Relaxed surfaces of AlN (P63mc)

Miller indices refer to the conventional cell with roughly a = 3.1 Å, c = 5.0 Å. A slab's termination, or an adsorbate's site, needn't be the most stable one. Unless it was free, the lattice is the bulk crystal's, which may come from another functional.

A (10-10) slab (16 Al and 16 N atoms), relaxed in r2SCAN+rVV10 with the first 8 atoms held:
32
Lattice="3.1036 0 0 0 4.9726 0 0 0 33.6308" pbc="T T F"
Al 0 0.008 15.023
N 0 1.906 15.023
Al 1.552 2.495 15.919
N 1.552 4.392 15.919
Al 1.552 0.008 17.711
N 1.552 1.906 17.711
Al 0 2.495 18.607
N 0 4.392 18.607
N 1.552 1.882 7.009
Al 1.552 0.133 7.209
Al 0 2.466 7.774
N 0 4.365 7.849
Al 0 0.021 9.687
N 0 1.907 9.65
Al 1.552 2.484 10.529
N 1.552 4.389 10.544
Al 1.552 0.011 12.342
N 1.552 1.907 12.335
Al 0 2.493 13.229
N 0 4.392 13.23
Al 0 0.007 20.402
N 0 1.906 20.4
Al 1.552 2.498 21.289
N 1.552 4.393 21.295
N 1.552 1.903 23.087
Al 1.552 4.971 23.101
Al 0 2.507 23.944
N 0 4.393 23.981
N 0 1.878 25.781
Al 0 4.952 25.857
Al 1.552 2.619 26.421
N 1.552 4.368 26.622

A (10-13) slab (32 Al and 32 N atoms), relaxed in r2SCAN+rVV10 with the first 28 atoms held:
64
Lattice="6.2073 0 0 1.5518 9.4735 0 0 0 24.2356" pbc="T T F"
N 3.104 7.966 9.986
N 6.207 7.966 9.986
Al 1.552 9.038 10.017
Al 4.655 9.038 10.017
N 1.552 2.848 10.221
N 4.655 2.848 10.221
Al 3.104 2.394 11.193
Al 6.207 2.394 11.193
N 1.552 5.678 11.397
N 4.655 5.678 11.397
Al 3.104 6.75 11.428
Al 6.207 6.75 11.428
N 3.104 0.56 11.632
N 6.207 0.56 11.632
Al 1.552 0.107 12.603
Al 4.655 0.107 12.603
N 3.104 3.391 12.808
N 6.207 3.391 12.808
Al 1.552 4.462 12.838
Al 4.655 4.462 12.838
N 3.104 7.746 13.043
N 6.207 7.746 13.043
Al 1.552 7.292 14.014
Al 4.655 7.292 14.014
N 1.552 1.103 14.219
N 4.655 1.103 14.219
Al 3.104 2.174 14.249
Al 6.207 2.174 14.249
Al 1.862 9.157 7.076
Al 4.344 9.158 7.075
N 4.658 3.136 7.197
N 1.55 3.166 7.211
Al 3.109 3.984 7.395
Al 6.203 3.996 7.399
N 1.541 7.451 7.446
N 4.667 7.452 7.444
Al 3.105 6.969 8.307
Al 6.207 7.016 8.315
N 3.115 0.81 8.552
N 6.196 0.809 8.553
Al 1.551 1.89 8.551
Al 4.656 1.872 8.56
N 3.108 5.163 8.822
N 6.203 5.177 8.822
Al 1.548 4.697 9.769
Al 4.66 4.697 9.777
N 1.573 5.439 14.48
N 4.635 5.46 14.487
Al 3.104 4.994 15.517
Al 6.208 5.081 15.459
N 1.555 8.227 15.588
N 4.652 8.4 15.722
Al 6.298 9.346 15.731
Al 3.012 9.351 15.726
N 6.204 3.283 15.825
N 3.104 3.07 16.006
Al 1.44 2.517 16.636
Al 4.765 2.516 16.639
Al 1.559 6.889 16.851
Al 4.648 6.923 16.868
N 3.111 6.05 17.032
N 6.2 6.085 17.015
N 0.799 0.917 17.171
N 5.407 0.916 17.172

A (10-16) slab (52 Al and 52 N atoms), relaxed in r2SCAN+rVV10 with the first 44 atoms held:
104
Lattice="6.2073 0 0 0 16.8762 0 0 0 24.25" pbc="T T F"
N 1.552 6.308 10.128
N 4.655 6.308 10.128
Al 1.552 8.193 10.162
Al 4.655 8.193 10.162
N 1.552 13.89 10.392
N 4.655 13.89 10.392
Al 0 14.919 10.69
Al 3.104 14.919 10.69
N 0 3.739 10.92
N 3.104 3.739 10.92
Al 0 5.625 10.954
Al 3.104 5.625 10.954
N 0 11.321 11.184
N 3.104 11.321 11.184
Al 1.552 12.351 11.482
Al 4.655 12.351 11.482
N 1.552 1.171 11.712
N 4.655 1.171 11.712
Al 1.552 3.056 11.746
Al 4.655 3.056 11.746
N 1.552 8.753 11.976
N 4.655 8.753 11.976
Al 0 9.782 12.274
Al 3.104 9.782 12.274
Al 0 0.488 12.538
Al 3.104 0.488 12.538
N 0 15.478 12.504
N 3.104 15.478 12.504
N 0 6.184 12.768
N 3.104 6.184 12.768
Al 1.552 7.214 13.066
Al 4.655 7.214 13.066
N 1.552 12.91 13.296
N 4.655 12.91 13.296
Al 1.552 14.796 13.33
Al 4.655 14.796 13.33
N 1.552 3.616 13.56
N 4.655 3.616 13.56
Al 0 4.645 13.858
Al 3.104 4.645 13.858
N 0 10.341 14.088
N 3.104 10.341 14.088
Al 0 12.227 14.122
Al 3.104 12.227 14.122
N 1.932 16.782 7.111
N 1.53 7.398 7.322
N 4.645 7.408 7.316
Al 2.727 1.412 7.709
Al 3.086 8.115 7.718
Al 6.193 8.135 7.714
N 3.162 13.936 7.817
N 0.051 14.184 7.844
Al 0.454 15.899 7.844
Al 3.066 15.643 7.916
N 3.077 4.821 8.069
N 6.171 4.768 8.09
Al 1.515 5.738 8.164
Al 4.636 5.747 8.153
Al 1.571 13.26 8.425
Al 4.734 13.305 8.462
N 4.396 2.072 8.64
N 1.555 11.458 8.645
N 4.692 11.486 8.672
N 1.567 2.228 8.866
Al 6.125 3.177 8.898
Al 3.06 3.401 9.117
Al 0.019 10.79 9.314
Al 3.121 10.814 9.292
N 3.104 8.923 9.408
N 6.207 8.912 9.416
N 0.006 16.545 9.588
N 3.125 16.489 9.642
Al 1.536 0.668 9.923
Al 4.65 0.655 9.861
N 0 1.006 14.36
N 3.104 1.053 14.365
Al 1.538 2.05 14.72
Al 4.67 2.05 14.719
N 1.559 7.772 14.938
N 4.648 7.772 14.938
Al 1.554 9.658 14.912
Al 4.653 9.658 14.912
N 1.574 15.349 15.157
N 4.633 15.349 15.156
Al 3.104 16.359 15.231
Al 0 7.048 15.55
Al 3.103 7.039 15.618
Al 0 16.404 15.578
N 0 5.245 15.761
N 3.103 5.204 15.756
Al 1.546 13.797 16.037
Al 4.661 13.797 16.038
N 0 12.83 16.054
N 3.104 12.837 16.089
Al 1.545 4.327 16.27
Al 4.662 4.326 16.267
N 1.461 2.611 16.492
N 4.746 2.611 16.491
N 1.552 10.275 16.687
N 4.655 10.274 16.687
Al 0 11.081 16.743
Al 3.104 11.081 16.757
Al 0 1.686 17.099
N 0 16.806 17.293

A (10-14) slab (40 Al and 40 N atoms), relaxed in r2SCAN+rVV10 with the first 30 atoms held:
80
Lattice="6.2073 0 0 0 11.8456 0 0 0 25.2032" pbc="T T F"
N 1.552 2.074 10.563
N 4.655 2.074 10.563
N 0 7.184 10.939
N 3.104 7.184 10.939
Al 1.552 8.244 11.097
Al 4.655 8.244 11.097
Al 0 1.508 11.473
Al 3.104 1.508 11.473
N 0 11.48 11.691
N 3.104 11.48 11.691
N 1.552 4.745 12.067
N 4.655 4.745 12.067
Al 0 5.805 12.225
Al 3.104 5.805 12.225
Al 1.552 10.914 12.602
Al 4.655 10.914 12.602
N 1.552 9.041 12.82
N 4.655 9.041 12.82
N 0 2.305 13.196
N 3.104 2.305 13.196
Al 1.552 3.365 13.354
Al 4.655 3.365 13.354
Al 0 8.475 13.73
Al 3.104 8.475 13.73
N 0 6.601 13.948
N 3.104 6.601 13.948
N 1.552 11.711 14.324
N 4.655 11.711 14.324
Al 0 0.926 14.482
Al 3.104 0.926 14.482
N 0 9.372 7.196
Al 0 11.079 7.22
N 3.104 9.713 7.414
N 1.552 2.724 7.602
N 4.656 2.724 7.602
Al 0 3.538 7.898
Al 3.104 3.547 7.881
Al 1.564 8.837 8.062
Al 4.643 8.837 8.062
N 1.563 7.037 8.392
N 4.644 7.037 8.392
N 0 0.274 8.663
N 3.104 0.234 8.77
Al 1.594 1.297 8.784
Al 4.613 1.297 8.784
Al 0 6.463 9.131
Al 3.104 6.453 9.149
N 0 4.564 9.439
N 3.104 4.555 9.439
N 1.537 9.652 9.864
N 4.67 9.652 9.864
Al 3.104 10.655 9.927
Al 0 10.655 9.997
Al 1.551 3.97 10.315
Al 4.656 3.97 10.315
Al 1.531 6.005 14.808
Al 4.677 6.005 14.808
N 1.553 4.145 15.119
N 4.655 4.145 15.119
N 3.104 9.253 15.448
N 0 9.242 15.45
Al 1.557 10.307 15.645
Al 4.65 10.307 15.645
Al 0 3.579 16.047
Al 3.104 3.568 16.047
N 0 1.723 16.245
N 3.104 1.694 16.254
Al 3.104 7.756 16.446
N 1.542 6.845 16.609
N 4.665 6.845 16.609
Al 0 7.926 16.828
Al 1.545 0.913 16.87
Al 4.662 0.913 16.87
N 1.483 11.073 17.335
N 4.724 11.073 17.335
Al 1.553 5.264 17.588
Al 4.654 5.264 17.588
N 0 4.441 17.693
N 3.104 4.433 17.692
Al 0 10.232 17.944

A (10-13) slab (32 Al and 32 N atoms), relaxed in r2SCAN+rVV10 with the first 24 atoms held:
64
Lattice="6.2073 0 0 1.5518 9.4735 0 0 0 25.2067" pbc="T T F"
Al 3.104 2.394 11.193
Al 6.207 2.394 11.193
N 1.552 5.678 11.397
N 4.655 5.678 11.397
Al 3.104 6.75 11.428
Al 6.207 6.75 11.428
N 3.104 0.56 11.632
N 6.207 0.56 11.632
Al 1.552 0.107 12.603
Al 4.655 0.107 12.603
N 3.104 3.391 12.808
N 6.207 3.391 12.808
Al 1.552 4.462 12.838
Al 4.655 4.462 12.838
N 3.104 7.746 13.043
N 6.207 7.746 13.043
Al 1.552 7.292 14.014
Al 4.655 7.292 14.014
N 1.552 1.103 14.219
N 4.655 1.103 14.219
Al 3.104 2.174 14.249
Al 6.207 2.174 14.249
N 1.552 5.458 14.454
N 4.655 5.458 14.454
N 4.672 3.097 7.2
N 1.539 3.173 7.235
Al 3.124 3.916 7.411
Al 6.189 3.988 7.402
N 1.721 7.671 7.595
N 4.492 7.689 7.586
Al 3.1 9.041 7.627
Al 6.205 7.202 8.221
Al 4.666 1.705 8.442
Al 3.117 6.839 8.47
N 0.135 0.779 8.567
N 2.973 0.798 8.572
Al 1.543 1.979 8.65
N 6.193 5.273 8.754
N 3.115 5.075 8.859
Al 1.515 4.723 9.766
Al 4.691 4.657 9.773
N 6.208 7.998 10.013
Al 1.552 9.027 9.999
Al 4.659 9.033 9.996
N 3.107 7.968 10.062
N 4.668 2.805 10.197
N 1.54 2.919 10.287
Al 3.098 5.027 15.458
Al 6.213 5.032 15.459
N 4.656 8.275 15.62
N 1.551 8.32 15.69
Al 3.148 9.339 15.68
Al 6.163 9.341 15.682
N 3.103 3.172 15.898
N 6.209 3.189 15.896
Al 1.553 2.495 16.611
Al 4.655 2.501 16.611
Al 4.655 6.874 16.84
N 3.106 6.034 17.008
N 6.205 6.038 17.01
Al 1.552 6.895 16.96
N 1.527 0.86 17.264
N 4.682 0.864 17.264
Al 6.207 0.177 17.84

A (10-14) slab (20 Al and 20 N atoms), relaxed in r2SCAN+rVV10 with the first 16 atoms held:
40
Lattice="3.1036 0 0 0 11.8456 0 0 0 24.827" pbc="T T F"
Al 1.552 3.948 10.345
N 1.552 2.074 10.563
N 0 7.184 10.939
Al 1.552 8.244 11.097
Al 0 1.508 11.473
N 0 11.48 11.691
N 1.552 4.745 12.067
Al 0 5.805 12.225
Al 1.552 10.914 12.602
N 1.552 9.041 12.82
N 0 2.305 13.196
Al 1.552 3.365 13.354
Al 0 8.475 13.73
N 0 6.601 13.948
N 1.552 11.711 14.324
Al 0 0.926 14.482
Al 0 11.165 7.099
N 0 9.441 7.282
N 1.552 2.755 7.604
Al 0 3.584 7.895
Al 1.552 8.736 8.009
N 1.552 6.96 8.392
N 0 0.274 8.672
Al 1.552 1.345 8.798
Al 0 6.427 9.157
N 0 4.532 9.481
N 1.552 9.636 9.839
Al 0 10.635 9.952
Al 1.552 5.977 14.78
N 1.552 4.149 15.129
N 0 9.253 15.43
Al 1.552 10.331 15.692
Al 0 3.551 16.06
N 0 1.708 16.261
Al 0 7.821 16.481
N 1.552 6.874 16.647
Al 1.552 0.883 16.917
N 1.552 11.031 17.362
Al 1.552 5.26 17.592
N 0 4.455 17.69

A (10-15) slab (22 Al and 22 N atoms), relaxed in r2SCAN+rVV10 with the first 16 atoms held:
44
Lattice="3.1036 0 0 1.5518 14.3296 0 0 0 23.4882" pbc="T T F"
N 1.552 13.356 9.914
Al 1.552 7.655 9.999
N 1.552 4.09 10.691
N 3.104 10.835 10.846
Al 3.104 12.72 10.776
Al 3.104 5.135 10.932
N 3.104 1.569 11.624
Al 1.552 10.199 11.709
N 1.552 8.314 11.779
Al 1.552 2.614 11.865
Al 3.104 7.678 12.642
N 3.104 13.378 12.556
N 3.104 5.793 12.712
Al 3.104 0.093 12.797
N 1.552 10.857 13.489
Al 1.552 5.157 13.575
N 1.552 14.276 7.037
Al 1.552 8.451 7.242
N 1.552 6.717 7.257
Al 1.552 0.708 7.368
Al 3.104 5.928 7.913
N 3.104 11.697 7.928
Al 1.552 12.662 7.952
N 3.104 4.138 8.153
Al 1.552 3.498 8.822
N 1.552 9.214 8.894
N 1.552 1.601 9.008
Al 3.104 10.293 9.028
Al 3.104 0.905 9.771
N 3.104 6.655 9.842
Al 3.104 11.831 13.629
N 1.552 3.273 13.756
N 3.104 8.316 14.404
N 3.104 0.731 14.639
Al 3.104 2.632 14.585
Al 1.552 9.347 14.764
Al 3.104 14.266 15.134
Al 3.104 6.837 15.389
N 1.552 5.867 15.498
N 3.104 12.535 15.592
Al 1.552 11.608 16.138
N 3.104 3.334 16.316
Al 1.552 4.158 16.27
N 1.552 9.909 16.468

A (10-16) slab (26 Al and 26 N atoms), relaxed in r2SCAN+rVV10 with the first 20 atoms held:
52
Lattice="3.1036 0 0 0 16.8762 0 0 0 23.986" pbc="T T F"
N 1.552 6.308 10.128
Al 1.552 8.193 10.162
N 1.552 13.89 10.392
Al 0 14.919 10.69
N 0 3.739 10.92
Al 0 5.625 10.954
N 0 11.321 11.184
Al 1.552 12.351 11.482
N 1.552 1.171 11.712
Al 1.552 3.056 11.746
N 1.552 8.753 11.976
Al 0 9.782 12.274
Al 0 0.488 12.538
N 0 15.478 12.504
N 0 6.184 12.768
Al 1.552 7.214 13.066
N 1.552 12.91 13.296
Al 1.552 14.796 13.33
N 1.552 3.616 13.56
Al 0 4.645 13.858
N 1.552 16.719 7.084
Al 1.552 1.578 7.185
N 1.552 7.381 7.313
Al 0 8.111 7.715
Al 0 15.914 7.717
N 0 14.113 7.913
N 0 4.75 8.055
Al 1.552 5.72 8.133
Al 1.552 13.311 8.484
N 1.552 11.485 8.656
N 1.552 2.22 8.881
Al 0 3.291 9.089
Al 0 10.807 9.295
N 0 8.913 9.403
N 0 16.487 9.661
Al 1.552 0.586 9.88
Al 0 12.206 14.04
N 0 10.319 14.148
N 0 1.031 14.348
Al 1.552 2.055 14.749
N 1.552 7.767 14.942
Al 1.552 9.675 14.972
N 1.552 15.375 15.239
Al 0 16.364 15.237
Al 0 6.988 15.442
N 0 5.225 15.804
N 0 12.813 15.949
Al 1.552 13.787 16.231
Al 1.552 4.25 16.293
N 1.552 2.533 16.49
N 1.552 10.276 16.73
Al 0 11.121 16.744

A (0001) slab (6 Al and 6 N atoms), relaxed in r2SCAN+rVV10 with the first 4 atoms held:
12
Lattice="3.1036 0 0 -1.5518 2.6878 0 0 0 26.94" pbc="T T F"
N 0 1.792 11.933
Al 1.552 0.896 12.521
N 1.552 0.896 14.419
Al 0 1.792 15.007
N 0 1.792 7.214
Al 1.552 0.896 7.534
N 1.552 0.896 9.514
Al 0 1.792 9.996
N 0 1.792 16.94
Al 1.552 0.896 17.469
N 1.552 0.896 19.418
Al 0 1.792 19.982

A (10-11) slab (14 Al and 14 N atoms), relaxed in r2SCAN+rVV10 with the first 14 atoms held:
28
Lattice="3.1036 0 0 1.5518 5.6526 0 0 0 30.0775" pbc="T T F"
Al 1.552 0.064 11.295
Al 3.104 2.678 11.689
N 1.552 1.734 12.197
N 3.104 4.347 12.591
Al 1.552 4.439 13.659
Al 1.552 1.4 14.054
N 3.104 0.456 14.562
N 1.552 3.069 14.956
Al 3.104 3.161 16.024
Al 3.104 0.121 16.418
N 3.104 4.83 16.926
N 3.104 1.791 17.321
Al 1.552 1.883 18.388
Al 3.104 4.496 18.783
Al 3.105 5.197 7.24
N 1.553 4.35 7.487
N 1.552 1.206 7.919
Al 3.104 1.373 8.897
Al 1.552 3.939 9.327
N 3.104 3.021 9.848
N 1.552 5.627 10.252
N 1.552 3.555 19.236
N 1.552 0.53 19.797
Al 3.104 0.569 20.93
Al 1.552 3.046 20.986
N 3.104 2.338 21.698
N 1.552 4.692 22.077
Al 3.104 3.963 22.803
